Relaxed structures: R-3m MgB9N(0001) on C2/c Ta2O5(100)

2 cells of MgB9N(0001) on 2 of Ta2O5(100), with [1-210] along [001]; the film is strained by +2.0% and +0.6% in the plane and −0.6% along its normal. The learned potential PET-MAD placed the film on the substrate, for up to three pairs of terminations. DFT then relaxed up to 6 Å on each side of the interface, with the rest of the substrate held and the rest of the film rigid, and the same atoms of each slab alone.

The interface (108 B, 12 Mg, 12 N, 60 O and 24 Ta atoms), relaxed in r2SCAN+rVV10:
216
Lattice="0 5.5109 0 -9.6756 0 0 0 0 51.2" pbc="T T F"
O -4.986 2.388 6.766
O -0.148 2.388 6.766
O -9.538 5.141 6.768
O -4.7 5.141 6.768
Ta -5.921 0.892 7.573
Ta -1.083 0.892 7.573
O -7.406 2.119 7.58
O -2.568 2.119 7.58
Ta -8.602 3.646 7.575
Ta -3.764 3.646 7.575
O -7.12 4.876 7.58
O -2.282 4.876 7.58
O -5.333 0.986 9.368
O -0.495 0.986 9.368
O -9.184 3.737 9.371
O -4.346 3.737 9.371
O -7.536 0.108 10.708
O -2.699 0.108 10.708
O -6.977 2.864 10.708
O -2.139 2.864 10.708
Ta -6.031 1.339 11.102
Ta -1.194 1.339 11.102
Ta -8.48 4.095 11.102
Ta -3.643 4.095 11.102
O -9.328 2.291 11.917
O -4.49 2.291 11.917
O -5.186 5.046 11.917
O -0.348 5.046 11.917
O -6.909 1.221 13.021
O -2.071 1.221 13.021
O -7.604 3.976 13.021
O -2.767 3.976 13.021
Ta -8.444 2.188 13.838
Ta -3.607 2.188 13.838
Ta -6.069 4.943 13.838
Ta -1.231 4.943 13.838
O -9.402 0.659 14.223
O -4.565 0.659 14.223
O -5.111 3.414 14.223
O -0.273 3.414 14.223
O -7.717 2.548 15.569
O -2.879 2.548 15.569
O -6.797 5.304 15.569
O -1.959 5.304 15.569
O -5.111 1.682 16.914
O -0.273 1.682 16.914
O -9.402 4.437 16.914
O -4.565 4.437 16.914
Ta -6.069 0.153 17.299
Ta -1.231 0.153 17.299
Ta -8.444 2.908 17.299
Ta -3.607 2.908 17.299
O -7.604 1.12 18.116
O -2.767 1.12 18.116
O -6.909 3.876 18.116
O -2.071 3.876 18.116
O -5.184 0.041 19.231
O -0.353 0.046 19.224
O -9.334 2.819 19.218
O -4.492 2.804 19.235
Ta -8.445 1.017 19.97
Ta -3.621 1.01 19.971
Ta -5.994 3.787 20.143
Ta -1.151 3.782 20.103
O -2.152 2.263 20.421
O -7.557 4.996 20.423
O -7.008 2.246 20.472
O -2.666 5.02 20.453
O -4.426 1.348 21.706
O -9.335 1.409 21.677
O -5.389 4.131 21.84
O -0.467 4.075 21.861
O -7.006 0.529 23.123
O -2.532 3.047 23.072
Ta -8.519 1.586 23.314
O -7.545 3.202 23.328
Ta -3.727 1.654 23.377
O -2.292 0.327 23.482
Ta -1.227 4.351 23.655
Ta -6.142 4.448 23.813
O -9.427 0.03 24.247
O -4.964 2.867 24.211
O -4.679 0.231 24.465
O -0.078 2.61 24.558
B -5.199 0.135 25.916
B -0.42 2.941 25.896
B -1.941 3.735 25.925
B -6.713 4.678 25.984
Mg -5.215 2.733 26.122
Mg -8.916 5.268 26.101
B -6.707 0.786 26.241
B -2.269 2.264 26.294
B -4.108 0.041 27.24
B -8.966 2.842 27.232
B -2.566 0.959 27.275
B -7.434 1.913 27.269
B -7.364 3.709 27.275
B -2.551 4.653 27.272
N -9.537 0.062 28.039
N -4.713 2.811 28.08
B -1.369 0.062 28.309
B -8.81 1.364 28.322
B -3.947 1.518 28.33
B -3.941 4.109 28.318
B -8.775 4.279 28.347
B -6.216 2.823 28.373
B -4.79 0.055 28.941
B -9.641 2.824 28.948
B -7.082 1.344 28.956
B -2.222 1.524 28.969
B -2.229 4.114 28.956
B -7.072 4.281 28.974
N -6.305 0.061 29.291
N -1.466 2.821 29.291
B -2.054 0.06 29.995
B -3.6 0.946 29.991
B -8.459 1.931 29.989
B -6.906 2.814 30.006
B -8.445 3.7 29.996
B -3.602 4.684 29.987
B -0.887 0.058 31.232
B -9.037 0.929 31.225
B -4.207 1.944 31.221
B -5.725 2.813 31.232
B -4.199 3.685 31.225
B -9.045 4.699 31.221
Mg -6.313 0.057 31.387
Mg -1.475 2.812 31.387
Mg -3.107 0.06 32.502
Mg -7.945 2.816 32.502
B -8.531 0.063 32.663
B -0.373 0.926 32.668
B -5.211 1.939 32.666
B -3.693 2.819 32.663
B -5.211 3.682 32.668
B -0.373 4.695 32.666
B -7.356 0.059 33.898
B -5.805 0.948 33.903
B -0.966 1.922 33.905
B -2.519 2.814 33.898
B -0.967 3.703 33.903
B -5.804 4.678 33.905
N -3.105 0.059 34.595
N -7.943 2.815 34.595
B -4.609 0.055 34.933
B -2.338 1.347 34.93
B -7.18 1.527 34.928
B -9.447 2.811 34.933
B -7.175 4.102 34.93
B -2.342 4.282 34.928
B -8.029 0.061 35.572
B -0.621 1.345 35.574
B -5.465 1.524 35.574
B -3.191 2.816 35.572
B -5.459 4.1 35.574
B -0.627 4.28 35.574
N -9.534 0.057 35.907
N -4.696 2.812 35.907
B -5.285 0.06 36.607
B -6.837 0.949 36.598
B -1.995 1.922 36.599
B -0.447 2.816 36.607
B -1.999 3.704 36.598
B -6.833 4.678 36.599
B -4.112 0.058 37.845
B -2.587 0.929 37.838
B -7.432 1.944 37.833
B -8.95 2.813 37.845
B -7.424 3.685 37.838
B -2.595 4.699 37.833
Mg -9.538 0.057 38
Mg -4.7 2.812 38
Mg -6.332 0.06 39.115
Mg -1.495 2.816 39.115
B -2.08 0.063 39.276
B -3.598 0.926 39.281
B -8.436 1.939 39.279
B -6.918 2.819 39.276
B -8.436 3.682 39.281
B -3.599 4.695 39.279
B -0.902 0.058 40.497
B -9.032 0.948 40.513
B -4.196 1.922 40.514
B -5.74 2.813 40.497
B -4.194 3.703 40.513
B -9.033 4.678 40.514
N -6.342 0.056 41.211
N -1.504 2.811 41.211
B -7.849 0.056 41.565
B -5.571 1.342 41.552
B -0.732 1.526 41.553
B -3.011 2.811 41.565
B -0.733 4.097 41.552
B -5.57 4.281 41.553
B -1.583 0.056 42.141
B -6.421 2.812 42.141
B -3.863 1.348 42.187
B -8.7 1.52 42.186
B -8.701 4.104 42.187
B -3.863 4.275 42.186
N -3.09 0.056 42.445
N -7.928 2.811 42.445
B -8.546 0.057 43.258
B -0.388 0.94 43.255
B -5.224 1.928 43.255
B -3.709 2.812 43.258
B -5.226 3.696 43.255
B -0.386 4.684 43.255
Mg -2.555 0.048 44.446
B -7.3 0.058 44.391
B -5.896 0.849 44.358
B -1.062 2.016 44.358
Mg -7.393 2.803 44.446
B -2.462 2.813 44.391
B -1.058 3.605 44.358
B -5.9 4.771 44.358

The strained slab of R-3m MgB9N(0001) alone (108 B, 12 Mg and 12 N atoms), relaxed in r2SCAN+rVV10:
132
Lattice="0 5.5109 0 -9.6756 0 0 0 0 32" pbc="T T F"
B -5.205 0.113 6.681
Mg -0.585 0.119 6.808
Mg -4.237 2.902 6.802
B -1.959 2.069 6.887
B -0.54 2.872 6.89
B -1.956 3.681 6.887
B -6.368 1.041 7.106
B -6.373 4.702 7.105
B -8.913 2.869 7.97
B -4.158 0.121 8.115
B -2.606 1.012 8.056
B -7.361 1.971 8.055
B -7.366 3.773 8.052
B -2.607 4.736 8.055
N -9.551 0.117 8.79
N -4.694 2.874 8.845
B -1.381 0.115 9.137
B -8.759 1.397 9.066
B -3.94 1.585 9.145
B -6.199 2.873 9.121
B -3.945 4.167 9.146
B -8.765 4.343 9.066
B -2.223 1.586 9.748
B -9.612 2.868 9.689
B -2.228 4.159 9.748
B -4.789 0.121 9.783
B -7.065 1.4 9.757
B -7.072 4.342 9.756
N -6.299 0.113 10.099
N -1.447 2.874 10.058
B -2.05 0.116 10.79
B -3.589 1.007 10.793
B -8.441 1.981 10.759
B -6.893 2.873 10.784
B -8.445 3.761 10.759
B -3.591 4.741 10.794
B -0.879 0.116 12.021
B -9.028 0.987 12.013
B -4.199 2.002 12.009
B -5.716 2.871 12.021
B -4.191 3.742 12.013
B -9.037 4.757 12.009
Mg -6.304 0.114 12.175
Mg -1.466 2.87 12.175
Mg -3.099 0.118 13.291
Mg -7.937 2.873 13.291
B -8.522 0.121 13.451
B -0.365 0.984 13.456
B -5.203 1.997 13.454
B -3.685 2.876 13.451
B -5.203 3.739 13.456
B -0.365 4.752 13.454
B -7.348 0.116 14.686
B -5.796 1.005 14.691
B -0.958 1.98 14.693
B -2.51 2.872 14.686
B -0.958 3.76 14.691
B -5.795 4.735 14.693
N -3.096 0.117 15.383
N -7.934 2.872 15.383
B -4.601 0.113 15.721
B -2.329 1.404 15.718
B -7.172 1.585 15.717
B -9.439 2.868 15.721
B -7.167 4.16 15.718
B -2.334 4.34 15.717
B -8.021 0.118 16.36
B -0.613 1.402 16.363
B -5.456 1.582 16.362
B -3.183 2.874 16.36
B -5.451 4.158 16.363
B -0.618 4.337 16.362
N -9.525 0.115 16.696
N -4.687 2.87 16.696
B -5.276 0.117 17.395
B -6.829 1.006 17.387
B -1.987 1.98 17.388
B -0.439 2.873 17.395
B -1.991 3.762 17.387
B -6.825 4.735 17.388
B -4.104 0.116 18.633
B -2.578 0.987 18.626
B -7.424 2.002 18.622
B -8.942 2.871 18.633
B -7.416 3.742 18.626
B -2.586 4.757 18.622
Mg -9.529 0.114 18.788
Mg -4.692 2.87 18.788
Mg -6.324 0.118 19.903
Mg -1.486 2.873 19.903
B -2.072 0.121 20.064
B -3.59 0.984 20.069
B -8.428 1.997 20.067
B -6.91 2.876 20.064
B -8.428 3.739 20.069
B -3.59 4.752 20.067
B -0.894 0.116 21.285
B -9.024 1.005 21.301
B -4.187 1.98 21.303
B -5.732 2.871 21.285
B -4.186 3.761 21.301
B -9.025 4.735 21.303
N -6.333 0.113 21.999
N -1.496 2.869 21.999
B -5.562 1.399 22.34
B -0.724 1.583 22.341
B -0.724 4.155 22.34
B -5.562 4.339 22.341
B -7.841 0.113 22.353
B -3.003 2.869 22.353
B -1.575 0.114 22.929
B -6.413 2.869 22.929
B -3.854 1.406 22.975
B -8.692 1.577 22.975
B -8.692 4.161 22.975
B -3.854 4.332 22.975
N -3.082 0.113 23.233
N -7.92 2.869 23.233
B -8.538 0.115 24.047
B -0.38 0.998 24.043
B -5.215 1.986 24.044
B -3.7 2.87 24.047
B -5.218 3.753 24.043
B -0.378 4.741 24.044
B -5.887 0.907 25.147
B -1.054 2.073 25.146
B -1.049 3.662 25.147
B -5.892 4.829 25.146
B -7.291 0.115 25.179
Mg -2.547 0.105 25.234
Mg -7.385 2.86 25.234
B -2.454 2.871 25.179
